Relaxed structures: Fm-3m Pt(111) on Fm-3m Li3Sb(111)

6 cells of Pt(111) on 2 of Li3Sb(111), with [1-21] along [1-10]; the film is strained by −4.3% and −4.3% in the plane and +5.7% along its normal. The learned potential PET-MAD placed the film on the substrate, for up to three pairs of terminations. DFT then relaxed up to 6 Å on each side of the interface, with the rest of the substrate held and the rest of the film rigid, and the same atoms of each slab alone.

The interface (36 Li, 36 Pt and 12 Sb atoms), relaxed in r2SCAN+rVV10:
84
Lattice="-2.3072 3.9962 0 -6.9215 -3.9962 0 0 0 50.4" pbc="T T F"
Li -2.321 3.983 7.454
Li -6.777 1.41 7.879
Li -2.482 1.225 7.987
Sb -6.995 -1.378 8.606
Sb -4.563 2.688 8.866
Li -4.654 -0.031 9.491
Li -9.218 0.004 9.892
Li -2.402 1.273 10.693
Li -6.813 1.377 10.745
Li -6.933 -1.346 11.555
Li -4.592 2.674 11.655
Sb -4.614 0 12.561
Sb 0 0 12.561
Li -4.614 -2.664 13.503
Li -2.307 1.332 13.503
Li -6.921 -1.332 14.445
Li -2.307 -1.332 14.445
Li -4.614 0 15.387
Li 0 0 15.387
Sb -4.614 -2.664 16.329
Sb -2.307 1.332 16.329
Li -6.921 -1.332 17.271
Li -2.307 -1.332 17.271
Li -4.614 0 18.213
Li 0 0 18.213
Li -4.614 -2.664 19.155
Li -2.307 1.332 19.155
Sb -6.921 -1.332 20.096
Sb -2.307 -1.332 20.096
Li -4.614 0 21.038
Li 0 0 21.038
Li -4.614 -2.664 21.98
Li -2.307 1.332 21.98
Li -6.921 -1.332 22.922
Li -2.307 -1.332 22.922
Sb -4.669 -0.019 23.741
Sb -6.902 -3.975 23.882
Li -4.509 -2.585 24.761
Li -2.475 1.255 24.752
Li -7.113 -1.408 25.763
Li -4.718 -0.038 26.413
Li -0.599 -0.306 26.468
Sb -5.074 -2.865 27.691
Sb -2.699 1.171 27.843
Li -2.776 -1.532 28.405
Li -7.402 -1.504 28.591
Li -5.193 -0.271 28.818
Li -0.54 -0.223 28.868
Pt -6.561 1.516 30.414
Pt -1.941 1.514 30.55
Pt -6.505 -1.148 30.924
Pt -4.206 0.199 30.94
Pt -4.224 2.837 30.86
Pt -8.801 0.202 30.982
Pt -4.586 -1.21 33.224
Pt -2.279 0.148 33.245
Pt -2.282 2.783 33.236
Pt -6.895 0.156 33.277
Pt -4.594 1.473 33.328
Pt -6.902 -2.52 33.355
Pt -4.697 -2.56 35.669
Pt -7.008 -1.231 35.724
Pt -2.393 -1.231 35.706
Pt -4.699 0.095 35.697
Pt -0.085 0.091 35.705
Pt -2.391 1.431 35.66
Pt -7.142 -2.62 38.114
Pt -4.835 -1.288 38.114
Pt -7.142 0.044 38.114
Pt -2.528 0.044 38.114
Pt -4.835 1.376 38.114
Pt -2.528 2.708 38.114
Pt -5.606 -2.626 40.504
Pt -7.913 -1.294 40.504
Pt -3.299 -1.294 40.504
Pt -5.606 0.038 40.504
Pt -0.991 0.038 40.504
Pt -3.299 1.37 40.504
Pt -6.379 -1.293 42.946
Pt -8.686 0.039 42.946
Pt -4.072 0.039 42.946
Pt -6.379 1.371 42.946
Pt -1.765 1.371 42.946
Pt -4.072 2.703 42.946

The slab of Fm-3m Li3Sb(111) alone (36 Li and 12 Sb atoms), relaxed in r2SCAN+rVV10:
48
Lattice="-2.3072 3.9962 0 -6.9215 -3.9962 0 0 0 34.56" pbc="T T F"
Li -2.321 3.983 6.539
Li -6.777 1.41 6.964
Li -2.482 1.225 7.072
Sb -6.995 -1.378 7.691
Sb -4.563 2.688 7.951
Li -4.654 -0.031 8.575
Li -9.218 0.004 8.977
Li -2.402 1.273 9.778
Li -6.813 1.377 9.829
Li -6.933 -1.346 10.64
Li -4.592 2.674 10.739
Sb -4.614 0 11.646
Sb 0 0 11.646
Li -4.614 -2.664 12.588
Li -2.307 1.332 12.588
Li -6.921 -1.332 13.53
Li -2.307 -1.332 13.53
Li -4.614 0 14.472
Li 0 0 14.472
Sb -4.614 -2.664 15.414
Sb -2.307 1.332 15.414
Li -6.921 -1.332 16.356
Li -2.307 -1.332 16.356
Li -4.614 0 17.298
Li 0 0 17.298
Li -4.614 -2.664 18.239
Li -2.307 1.332 18.239
Sb -6.921 -1.332 19.181
Sb -2.307 -1.332 19.181
Li -4.614 0 20.123
Li 0 0 20.123
Li -4.614 -2.664 21.065
Li -2.307 1.332 21.065
Li -6.921 -1.332 22.007
Li -2.307 -1.332 22.007
Sb -4.632 -0.01 22.896
Sb -9.214 0.008 23.002
Li -2.356 1.301 23.839
Li -4.573 -2.64 23.953
Li -7.069 -1.418 24.752
Li -4.46 2.747 24.866
Li -4.622 -0.007 25.594
Li -6.851 -3.954 26.036
Sb -2.344 1.312 26.651
Sb -4.511 -2.603 26.903
Li -2.111 -1.217 27.543
Li -7.036 -1.397 27.633
Li -4.572 0.027 28.066

The strained slab of Fm-3m Pt(111) alone (36 Pt atoms), relaxed in r2SCAN+rVV10:
36
Lattice="-2.3072 3.9962 0 -6.9215 -3.9962 0 0 0 25.6" pbc="T T F"
Pt -6.415 -3.614 6.789
Pt -4.108 -2.282 6.789
Pt -1.801 -0.95 6.79
Pt -6.415 -0.95 6.788
Pt -4.108 0.382 6.789
Pt -1.801 1.714 6.789
Pt -7.402 -2.71 9.213
Pt -5.094 -1.378 9.213
Pt -7.402 -0.046 9.213
Pt -2.787 -0.046 9.213
Pt -5.094 1.286 9.213
Pt -2.787 2.618 9.213
Pt -6.184 -3.311 11.608
Pt -3.877 -1.979 11.608
Pt -6.184 -0.647 11.608
Pt -1.569 -0.647 11.609
Pt -3.877 0.685 11.608
Pt -1.569 2.017 11.609
Pt -7.243 -2.53 14.021
Pt -4.936 -1.198 14.021
Pt -7.243 0.134 14.021
Pt -2.629 0.135 14.021
Pt -4.936 1.467 14.021
Pt -2.629 2.799 14.021
Pt -5.707 -2.536 16.41
Pt -8.014 -1.204 16.41
Pt -3.4 -1.204 16.41
Pt -5.707 0.129 16.41
Pt -1.093 0.129 16.41
Pt -3.4 1.46 16.41
Pt -6.481 -1.203 18.852
Pt -8.788 0.129 18.852
Pt -4.173 0.129 18.852
Pt -6.48 1.461 18.852
Pt -1.866 1.461 18.852
Pt -4.173 2.793 18.852
